Relaxed structures: Cu on InGaP2(001)

The contact is strained to fit the semiconductor's face, in one or more orientations, and the learned potential PET-MAD chose the terminations. DFT then relaxed each cell, with the semiconductor's middle held.

A periodic cell with two interfaces (Cu81Ga16In16P34), relaxed in r2SCAN:
147
Lattice="8.0041 0 0 0 8.0041 0 3.4961 1.9409 38.2291" pbc="T T T"
P 2.001 0 0
P 6.003 0 0
P 2.001 4.002 0
P 6.003 4.002 0
In 2.001 2.001 1.549
In 6.003 2.001 1.549
In 2.001 6.003 1.549
In 6.003 6.003 1.549
P 4.002 2.001 3.098
P 8.004 2.001 3.098
P 4.002 6.003 3.098
P 8.004 6.003 3.098
Ga 4.002 4.002 4.406
Ga 8.004 4.002 4.406
Ga 4.002 8.004 4.406
Ga 8.004 8.004 4.406
P 2.005 3.986 5.726
P 6.002 4.021 5.696
P 1.998 8.009 5.708
P 6.005 7.979 5.71
In 5.998 2.008 7.196
In 2.009 6.009 7.241
In 1.995 1.982 7.286
In 5.997 5.989 7.284
P 4.042 1.95 8.78
P 7.953 2.013 8.787
P 3.986 5.993 8.824
P 8.029 5.981 8.814
Ga 3.991 3.942 10.064
Ga 7.957 8.019 10.074
Ga 7.925 3.972 10.152
Ga 4.076 7.991 10.161
P 1.985 8.228 11.319
P 5.902 4.166 11.399
P 2.034 3.741 11.492
Cu 1.659 5.991 11.518
P 6.11 7.781 11.593
Cu 5.579 5.913 12.914
Cu 1.589 1.92 12.959
Cu 7.066 1.192 13.163
Cu 3.981 2.773 13.162
Cu 3.139 5.126 13.247
Cu 7.908 6.783 13.2
Cu 4.674 8.365 13.244
Cu 8.677 4.345 13.26
Cu 6.323 3.485 13.393
Cu 2.321 7.509 13.38
Cu 3.128 1.159 15.003
Cu 7.959 2.706 14.987
Cu 2.33 3.499 14.989
Cu 4.706 4.37 15.016
Cu 7.125 5.16 15.018
Cu 3.961 6.712 14.992
Cu 6.318 7.518 14.987
Cu 8.691 8.39 14.988
Cu 5.491 1.92 15.06
Cu 1.487 5.929 15.051
Cu 7.116 1.136 16.819
Cu 9.53 1.932 16.823
Cu 3.911 2.745 16.836
Cu 6.324 3.539 16.8
Cu 8.73 4.317 16.82
Cu 3.114 5.137 16.814
Cu 5.528 5.939 16.825
Cu 7.913 6.757 16.824
Cu 2.315 7.545 16.793
Cu 4.722 8.322 16.825
Cu 3.121 1.135 18.628
Cu 5.519 1.936 18.631
Cu 7.917 2.733 18.62
Cu 2.315 3.544 18.646
Cu 4.731 4.333 18.628
Cu 7.126 5.141 18.623
Cu 9.519 5.94 18.622
Cu 3.912 6.734 18.617
Cu 6.318 7.547 18.648
Cu 8.732 8.336 18.626
Cu 7.123 1.136 20.445
Cu 9.521 1.938 20.434
Cu 3.921 2.743 20.449
Cu 6.33 3.539 20.44
Cu 8.715 4.34 20.445
Cu 3.12 5.137 20.442
Cu 5.519 5.94 20.429
Cu 7.925 6.745 20.446
Cu 2.327 7.539 20.441
Cu 4.712 8.34 20.444
Cu 5.525 1.941 22.249
Cu 3.118 1.147 22.267
Cu 7.922 2.738 22.271
Cu 2.313 3.543 22.261
Cu 4.727 4.34 22.26
Cu 7.12 5.15 22.265
Cu 9.527 5.943 22.251
Cu 3.92 6.738 22.27
Cu 6.315 7.544 22.259
Cu 8.729 8.34 22.261
Cu 5.522 5.947 24.05
Cu 9.523 1.945 24.051
Cu 3.952 2.758 24.082
Cu 6.335 3.519 24.098
Cu 8.708 4.371 24.097
Cu 3.094 5.136 24.087
Cu 7.952 6.758 24.084
Cu 2.333 7.521 24.101
Cu 4.706 8.373 24.095
Cu 7.095 9.137 24.086
Cu 10.336 3.578 25.841
Cu 4.706 4.32 25.848
Cu 6.334 7.58 25.842
Cu 8.706 8.322 25.848
Cu 7.88 2.747 25.878
Cu 7.166 5.145 25.874
Cu 3.879 6.751 25.879
Cu 3.165 9.149 25.872
Cu 5.511 1.944 26.056
Cu 9.512 5.947 26.057
P 9.53 1.941 27.225
P 5.527 5.943 27.227
In 5.519 3.49 28.347
In 9.488 4.396 28.342
In 9.519 7.494 28.349
In 5.486 8.4 28.341
P 3.5 3.948 29.882
P 7.505 3.944 29.894
P 3.502 7.947 29.893
P 7.501 7.949 29.883
Ga 7.559 1.938 31.199
Ga 3.444 1.951 31.197
Ga 3.557 5.94 31.199
Ga 7.446 5.952 31.197
P 5.501 1.942 32.484
P 9.503 1.941 32.546
P 5.501 5.943 32.546
P 9.503 5.944 32.484
In 5.497 3.942 34.065
In 9.499 3.942 34.065
In 5.497 7.944 34.065
In 9.499 7.944 34.065
P 3.496 3.942 35.614
P 7.498 3.942 35.614
P 3.496 7.944 35.614
P 7.498 7.944 35.614
Ga 3.496 1.941 36.921
Ga 7.498 1.941 36.921
Ga 3.496 5.943 36.921
Ga 7.498 5.943 36.921

A periodic cell with two interfaces (Cu104Ga20In25P47), relaxed in r2SCAN:
196
Lattice="4.002 8.0041 0 -8.0041 4.002 0 -1.9456 5.6923 41.347" pbc="T T T"
P -6.003 4.002 0
P -2.001 4.002 0
P 2.001 4.002 0
P -2.001 8.004 0
P 2.001 8.004 0
In -2.001 2.001 1.549
In -6.003 6.003 1.549
In -2.001 6.003 1.549
In 2.001 6.003 1.549
In -2.001 10.005 1.549
P 0 2.001 3.098
P -4.002 6.003 3.098
P 0 6.003 3.098
P -4.002 10.005 3.098
P 0 10.005 3.098
Ga -4.002 4.002 4.406
Ga 0 4.002 4.406
Ga -4.002 8.004 4.406
Ga 0 8.004 4.406
Ga -4.002 12.006 4.406
P -6.002 3.996 5.712
P -2.001 4.003 5.712
P -6.003 8.004 5.714
P -2.003 7.991 5.714
P 2.001 8.011 5.709
In -2.008 2.005 7.272
In -5.994 5.998 7.269
In -1.992 5.993 7.284
In 2.001 6.012 7.264
In -2.013 9.993 7.266
P 0.001 2.052 8.804
P -3.994 5.94 8.825
P 0.017 6.043 8.841
P -4.011 10.011 8.813
P -0.014 9.954 8.822
Ga 0.02 4.058 10.142
Ga -3.998 7.968 10.08
Ga -4.017 12.055 10.087
Ga -4.013 3.91 10.152
Ga 0.004 8.007 10.213
P -1.985 3.965 11.425
P -5.946 7.975 11.429
P -2.062 11.974 11.423
P -2.059 7.992 11.471
P 2.051 8.06 11.493
In -5.983 5.954 13.046
In -2.446 5.959 12.973
In -5.585 10.014 12.96
In -2.447 9.972 13.049
In 2.467 10.051 13.103
P 0.018 5.552 14.037
P -0.1 10.904 13.998
Cu -3.759 4.807 15.203
Cu -4.085 10.246 15.238
Cu -7.228 5.654 15.32
Cu -0.436 3.757 15.35
Cu -5.06 6.847 15.378
Cu 0.56 7.248 15.444
Cu -2.962 8.081 15.379
Cu -6.227 9.006 15.42
Cu -0.805 9.278 15.422
Cu -1.95 11.536 15.352
Cu -5.273 12.4 15.392
Cu -1.652 6.039 15.481
Cu 1.472 10.478 15.505
Cu -2.112 4.26 17.224
Cu -5.504 5.181 17.206
Cu -3.362 6.39 17.221
Cu -6.723 7.33 17.226
Cu -4.586 8.555 17.21
Cu -2.455 9.795 17.213
Cu -5.747 10.731 17.212
Cu -0.266 11.05 17.216
Cu -3.615 11.945 17.184
Cu -4.851 14.117 17.247
Cu 0.058 5.492 17.254
Cu -1.207 7.669 17.264
Cu 0.979 8.851 17.267
Cu -3.177 13.64 19.05
Cu -0.406 3.801 19.063
Cu -3.811 4.723 19.051
Cu -1.646 5.952 19.054
Cu -5.031 6.872 19.063
Cu 0.521 7.179 19.063
Cu -2.894 8.106 19.072
Cu -6.257 9.038 19.051
Cu -0.729 9.349 19.052
Cu -4.104 10.259 19.052
Cu 1.433 10.569 19.054
Cu -1.953 11.487 19.05
Cu -5.318 12.412 19.065
Cu -2.109 4.261 20.875
Cu -5.491 5.18 20.89
Cu 0.049 5.49 20.904
Cu -3.336 6.409 20.89
Cu -6.723 7.338 20.878
Cu -1.177 7.645 20.871
Cu -4.571 8.572 20.886
Cu 0.976 8.881 20.875
Cu -2.407 9.8 20.885
Cu -5.802 10.721 20.887
Cu -0.255 11.036 20.889
Cu -3.639 11.951 20.875
Cu -4.876 14.113 20.877
Cu -3.799 4.715 22.714
Cu -1.643 5.96 22.707
Cu -5.031 6.879 22.716
Cu 0.518 7.193 22.717
Cu -8.422 7.796 22.712
Cu -2.872 8.113 22.718
Cu -6.257 9.029 22.713
Cu -0.716 9.341 22.697
Cu -4.099 10.27 22.704
Cu 1.438 10.569 22.715
Cu -1.949 11.491 22.722
Cu -5.336 12.417 22.709
Cu -3.185 13.641 22.694
Cu -2.107 4.267 24.524
Cu -3.345 6.418 24.528
Cu -6.735 7.328 24.517
Cu -1.17 7.664 24.524
Cu -4.556 8.586 24.539
Cu 0.977 8.887 24.546
Cu -7.947 9.504 24.528
Cu -5.783 10.724 24.534
Cu -0.258 11.017 24.55
Cu -3.641 11.952 24.546
Cu -1.495 13.178 24.527
Cu -4.876 14.097 24.539
Cu -2.407 9.811 24.551
Cu -1.636 5.988 26.31
Cu -5.054 6.873 26.326
Cu -8.424 7.801 26.34
Cu -6.266 9.03 26.334
Cu 0.178 12.718 26.346
Cu 0.54 7.203 26.371
Cu -2.85 8.126 26.378
Cu -0.73 9.337 26.389
Cu -4.069 10.281 26.388
Cu 1.46 10.585 26.374
Cu -1.956 11.493 26.426
Cu -5.336 12.398 26.394
Cu -3.191 13.624 26.354
Cu -3.379 6.423 28.074
Cu -4.59 8.513 28.111
Cu -7.949 9.49 28.089
Cu -2.099 4.307 28.195
Cu -6.717 7.371 28.169
Cu 1.058 8.871 28.22
Cu -0.209 11.091 28.162
Cu -4.887 14.144 28.189
Cu -1.142 7.629 28.255
Cu -5.827 10.666 28.253
Cu -3.692 11.932 28.301
Cu -1.528 13.208 28.273
Cu -2.375 9.79 28.417
P -0.424 9.531 29.79
P -4.257 9.933 29.805
P -3.278 13.771 29.775
P -3.027 5.658 30.133
P -0.799 5.672 30.136
In -3.899 7.841 31.371
In 0.083 11.558 31.395
In -3.893 11.848 31.449
In -7.957 7.624 31.469
In -0.023 7.707 31.549
P -5.908 7.715 32.956
P -5.936 11.728 32.973
P -1.899 11.715 32.997
P -5.96 15.596 33.032
P -2.007 7.757 33.092
Ga -1.964 5.672 34.296
Ga -5.935 9.703 34.285
Ga -1.921 13.722 34.296
Ga -1.95 9.741 34.363
Ga -5.95 13.664 34.37
P -7.947 9.694 35.596
P -3.962 9.71 35.634
P -3.922 13.692 35.624
P 0.057 13.693 35.626
P 0.053 9.694 35.653
In -3.947 7.693 37.182
In -7.949 11.695 37.182
In -3.947 11.695 37.182
In 0.055 11.695 37.182
In -3.947 15.697 37.182
P -5.948 7.693 38.731
P -1.946 7.693 38.731
P -5.948 11.695 38.731
P -1.946 11.695 38.731
P -5.948 15.697 38.731
Ga -1.946 5.692 40.039
Ga -5.948 9.694 40.039
Ga -1.946 9.694 40.039
Ga -5.948 13.696 40.039
Ga -1.946 13.696 40.039

A periodic cell with two interfaces (Cu105Ga20In20P43), relaxed in r2SCAN:
188
Lattice="4.002 8.0041 0 -8.0041 4.002 0 2.2178 -2.6576 38.3991" pbc="T T T"
P -6.003 4.002 0
P -2.001 4.002 0
P 2.001 4.002 0
P -2.001 8.004 0
P 2.001 8.004 0
In -2.001 2.001 1.549
In -6.003 6.003 1.549
In -2.001 6.003 1.549
In 2.001 6.003 1.549
In -2.001 10.005 1.549
P -4.002 2.001 3.098
P 0 2.001 3.098
P -4.002 6.003 3.098
P 0 6.003 3.098
P -4.002 10.005 3.098
Ga 0 0 4.406
Ga -4.002 4.002 4.406
Ga 0 4.002 4.406
Ga -4.002 8.004 4.406
Ga 0 8.004 4.406
P -6.014 3.977 5.72
P -2 4.003 5.695
P 2 4.003 5.707
P -1.994 8.023 5.725
P 1.996 7.984 5.717
In -2.07 2 7.232
In -6.047 5.996 7.239
In -1.939 6.002 7.243
In 2.019 5.983 7.285
In -2.005 10.005 7.326
P -3.993 5.937 8.695
P -0.078 2.043 8.762
P -3.993 2.02 8.884
P 0.031 5.999 8.851
P -4.013 9.979 8.907
Ga -0.051 0.104 10.117
Ga -4.007 7.824 10.094
Ga -0.067 3.987 10.165
Ga -4.014 4.056 10.159
Ga 0.032 8.007 10.171
P 1.985 3.56 11.376
P -6.054 4.156 11.385
P -2.023 7.792 11.423
P -2.053 4.347 11.564
Cu 2.424 5.756 11.577
P 2.044 8.02 11.609
Cu -2.718 9.97 11.569
Cu 1.753 1.797 13.026
Cu -1.406 6.221 13.015
Cu -3.134 1.117 13.327
Cu -0.733 1.382 13.274
Cu -3.385 3.544 13.302
Cu -3.797 5.998 13.343
Cu -4.028 8.484 13.293
Cu -5.859 3.281 13.437
Cu -0.913 3.812 13.397
Cu 1.514 4.235 13.45
Cu 1.093 6.669 13.394
Cu 3.642 6.946 13.379
Cu -1.564 8.778 13.408
Cu 0.71 0.365 15.132
Cu 0.422 2.76 15.129
Cu 2.883 3.082 15.149
Cu 0.07 5.278 15.147
Cu -2.678 7.386 15.15
Cu -4.48 2.172 15.151
Cu -2.038 2.475 15.191
Cu -4.817 4.657 15.152
Cu -2.361 4.954 15.163
Cu 2.578 5.572 15.206
Cu -0.236 7.706 15.165
Cu 2.245 8.029 15.199
Cu -2.986 9.875 15.184
Cu -3.134 1.093 17
Cu -0.664 1.407 17
Cu 1.797 1.712 16.979
Cu -5.897 3.261 16.966
Cu -3.436 3.567 16.983
Cu -0.971 3.872 16.984
Cu 1.48 4.167 16.969
Cu -3.748 6.02 16.999
Cu -1.295 6.331 16.995
Cu 1.173 6.635 16.995
Cu 3.648 6.962 17.001
Cu -4.057 8.476 16.995
Cu -1.6 8.795 16.986
Cu 0.722 0.331 18.812
Cu -4.516 2.182 18.802
Cu -2.053 2.486 18.813
Cu 0.411 2.79 18.805
Cu 2.862 3.098 18.811
Cu -4.824 4.638 18.806
Cu -2.362 4.942 18.822
Cu 0.1 5.25 18.809
Cu 2.561 5.558 18.806
Cu -2.676 7.408 18.821
Cu -0.21 7.716 18.809
Cu 2.256 8.025 18.828
Cu -2.978 9.875 18.8
Cu -3.132 1.105 20.637
Cu -0.664 1.412 20.64
Cu 1.791 1.708 20.649
Cu -5.898 3.255 20.633
Cu -3.439 3.557 20.645
Cu -0.978 3.857 20.648
Cu 1.477 4.167 20.637
Cu 3.945 4.485 20.638
Cu -3.757 6.021 20.639
Cu -1.287 6.331 20.629
Cu 1.177 6.643 20.632
Cu 3.649 6.951 20.64
Cu -1.587 8.799 20.62
Cu 2.547 5.565 22.435
Cu -0.205 7.72 22.443
Cu -2.964 9.872 22.442
Cu -1.738 0.033 22.466
Cu 0.721 0.331 22.478
Cu -4.52 2.175 22.47
Cu -2.062 2.477 22.489
Cu 0.402 2.789 22.487
Cu 2.866 3.092 22.458
Cu -4.816 4.628 22.468
Cu -2.358 4.945 22.454
Cu 0.084 5.259 22.454
Cu -2.655 7.408 22.457
Cu 3.966 4.465 24.232
Cu -3.138 1.113 24.31
Cu -0.651 1.391 24.325
Cu 1.834 1.717 24.326
Cu -5.909 3.269 24.314
Cu -3.451 3.551 24.322
Cu -1.012 3.867 24.326
Cu 1.435 4.174 24.29
Cu -3.706 6.004 24.27
Cu -1.245 6.319 24.319
Cu 1.165 6.674 24.28
Cu 3.674 6.932 24.29
Cu -1.629 8.832 24.308
P 2.505 5.513 25.821
Cu 0.412 2.815 26.086
Cu 2.982 3.176 26.112
Cu -2.523 7.317 26.109
P -0.237 7.991 26.107
Cu -1.743 -0.072 26.166
Cu 0.857 0.228 26.195
Cu -4.692 2.261 26.196
Cu -2.14 2.438 26.229
Cu -4.742 4.738 26.203
Cu -2.324 4.875 26.173
Cu 0.13 5.361 26.291
Cu 4.801 5.706 26.339
P -0.552 1.378 27.598
Cu 1.86 1.911 27.963
In -3.743 3.544 28.358
In 4.286 3.704 28.413
In 0.207 6.957 28.534
In 0.33 -1.063 28.589
In 0.064 3.954 28.555
P 2.222 3.331 29.963
P 2.238 7.296 30.045
P 2.333 -0.651 30.088
P -1.858 3.427 30.107
P -1.79 7.35 30.072
Ga -1.771 1.346 31.322
Ga 2.214 1.351 31.356
Ga 2.2 5.339 31.388
Ga -1.848 5.381 31.429
Ga -1.718 9.353 31.387
P -3.739 1.337 32.689
P 0.214 1.349 32.656
P 0.195 5.341 32.689
P 4.235 5.34 32.664
P -3.828 5.365 32.713
In 0.217 -0.657 34.235
In -3.785 3.345 34.235
In 0.217 3.345 34.235
In 4.219 3.345 34.235
In 0.217 7.348 34.235
P 2.218 -0.657 35.784
P -1.784 3.345 35.784
P 2.218 3.345 35.784
P -1.784 7.348 35.784
P 2.218 7.348 35.784
Ga -1.784 1.344 37.091
Ga 2.218 1.344 37.091
Ga -1.784 5.346 37.091
Ga 2.218 5.346 37.091
Ga -1.784 9.348 37.091

A periodic cell with two interfaces (Cu97Ga20In20P45), relaxed in r2SCAN:
182
Lattice="4.002 8.0041 0 -8.0041 4.002 0 4.9833 1.348 37.8955" pbc="T T T"
P -6.003 4.002 0
P -2.001 4.002 0
P 2.001 4.002 0
P -2.001 8.004 0
P 2.001 8.004 0
In -2.001 2.001 1.549
In -6.003 6.003 1.549
In -2.001 6.003 1.549
In 2.001 6.003 1.549
In -2.001 10.005 1.549
P 0 2.001 3.098
P -4.002 6.003 3.098
P 0 6.003 3.098
P -4.002 10.005 3.098
P 0 10.005 3.098
Ga -4.002 4.002 4.406
Ga 0 4.002 4.406
Ga -4.002 8.004 4.406
Ga 0 8.004 4.406
Ga 4.002 8.004 4.406
P -6.003 3.996 5.715
P -2.004 3.996 5.714
P 1.999 3.995 5.711
P -2.003 7.994 5.716
P 1.998 7.998 5.713
In -2.023 1.994 7.268
In -6.007 5.999 7.27
In -2.009 5.99 7.276
In 1.996 5.993 7.265
In -2.004 9.995 7.268
P -0.016 1.957 8.804
P -4.013 6.004 8.838
P -0.001 5.994 8.817
P -4.005 9.982 8.817
P -0.017 10.008 8.835
Ga -4.035 4.008 10.125
Ga -0.004 3.963 10.061
Ga -3.999 8.006 10.132
Ga 0.003 7.999 10.128
Ga 3.989 7.969 10.119
P 1.964 3.845 11.497
P -1.99 3.963 11.49
P 1.998 7.948 11.551
P -1.951 8.04 11.62
P -2.086 11.86 11.617
Cu 2.12 1.894 12.641
Cu 0.008 4.588 12.622
Cu 2.303 5.855 12.581
Cu -2.135 5.971 12.61
Cu 1.784 10.01 12.603
Cu -3.979 4.118 12.705
Cu 0.118 7.172 12.718
Cu -4.039 7.725 12.713
Cu 3.906 8.595 12.738
Cu -3.137 10.098 12.731
Cu -0.747 9.675 12.764
Cu -1.169 3.47 14.612
Cu 0.682 1.88 14.746
Cu -5.462 4.28 14.688
Cu 1.287 4.261 14.681
Cu -0.61 5.865 14.742
Cu -2.469 7.492 14.685
Cu 0.437 10.677 14.737
Cu -3.039 5.089 14.78
Cu 3.65 5.093 14.76
Cu -4.869 6.657 14.789
Cu 1.733 6.69 14.797
Cu 4.157 7.429 14.831
Cu -0.094 8.318 14.845
Cu 2.332 9.058 14.776
Cu -1.965 9.886 14.91
Cu -0.7 2.115 16.825
Cu 1.711 2.908 16.828
Cu -2.549 3.712 16.815
Cu -0.164 4.492 16.799
Cu 2.23 5.298 16.834
Cu -2.031 6.113 16.828
Cu 5.186 8.513 16.84
Cu -4.429 5.308 16.88
Cu 4.636 6.113 16.919
Cu 0.36 6.913 16.87
Cu -3.889 7.717 16.857
Cu 2.758 7.705 16.874
Cu -1.512 8.5 16.892
Cu 0.914 9.32 16.864
Cu -0.95 10.938 16.871
Cu 0.293 3.144 18.924
Cu -1.584 4.745 18.932
Cu 0.812 5.538 18.911
Cu 3.215 6.336 18.944
Cu -1.054 7.141 18.946
Cu 3.766 8.754 18.906
Cu -0.509 9.55 18.92
Cu 1.9 10.355 18.92
Cu 2.159 1.556 18.955
Cu 2.694 3.947 18.959
Cu -3.966 3.957 18.952
Cu -3.446 6.351 18.965
Cu 5.641 7.164 18.971
Cu 1.354 7.945 18.954
Cu -2.916 8.753 18.98
Cu 0.742 1.785 21.044
Cu -1.119 3.389 21.031
Cu 1.283 4.195 21.017
Cu -0.588 5.785 21.027
Cu 1.805 6.562 21.016
Cu -2.447 7.396 21.042
Cu 4.214 7.391 20.991
Cu -0.061 8.186 21.006
Cu 2.367 8.996 20.981
Cu -1.904 9.802 21.029
Cu 0.498 10.597 20.982
Cu 3.158 2.592 21.098
Cu -2.997 5.001 21.09
Cu 3.685 4.99 21.079
Cu -1.369 12.221 21.05
Cu 2.773 7.63 23.016
Cu 0.955 9.243 22.999
Cu -0.845 10.859 23.046
Cu 1.703 2.846 23.116
Cu -0.103 4.447 23.102
Cu -1.977 6.049 23.132
Cu 4.715 6.094 23.1
Cu 0.42 6.838 23.135
Cu 5.205 8.412 23.11
Cu -1.449 8.476 23.124
Cu 4.215 3.645 23.187
Cu -2.505 3.665 23.161
Cu 2.331 5.22 23.225
Cu 3.338 10.022 23.17
Cu -4.435 5.261 23.345
Cu 1.316 8.003 25.135
Cu -0.872 3.434 25.191
Cu 2.797 3.445 25.193
Cu -1.134 7.213 25.167
Cu 3.834 7.336 25.164
Cu 6.326 7.372 25.221
Cu 0.798 10.423 25.189
Cu 5.025 5.022 25.28
Cu -2.904 5.112 25.308
Cu 0.932 5.423 25.258
Cu 4.976 9.631 25.268
P 2.891 9.344 26.236
P 3.046 1.361 26.263
P 2.989 5.447 26.31
P -0.913 9.314 26.26
P -0.976 5.345 26.515
In 3.007 3.38 27.963
In 2.991 7.407 28.02
In -1.038 11.346 27.97
In 2.978 11.279 28.05
In -0.99 7.409 28.059
P 1.012 3.337 29.544
P 4.98 3.367 29.556
P 1.006 7.365 29.593
P 4.995 7.362 29.566
P 0.955 11.348 29.556
Ga 0.984 5.341 30.863
Ga -3.014 5.355 30.855
Ga 4.977 5.357 30.871
Ga 0.983 9.364 30.89
Ga 5.007 9.358 30.873
P -1.017 5.349 32.172
P 2.979 5.35 32.18
P -1.025 9.353 32.183
P 2.996 9.358 32.179
P 7.001 9.353 32.182
In 2.982 3.349 33.731
In -1.02 7.351 33.731
In 2.982 7.351 33.731
In 6.984 7.351 33.731
In 2.982 11.353 33.731
P 0.981 3.349 35.28
P 4.983 3.349 35.28
P 0.981 7.351 35.28
P 4.983 7.351 35.28
P 0.981 11.353 35.28
Ga -3.021 5.35 36.588
Ga 0.981 5.35 36.588
Ga 4.983 5.35 36.588
Ga 0.981 9.352 36.588
Ga 4.983 9.352 36.588
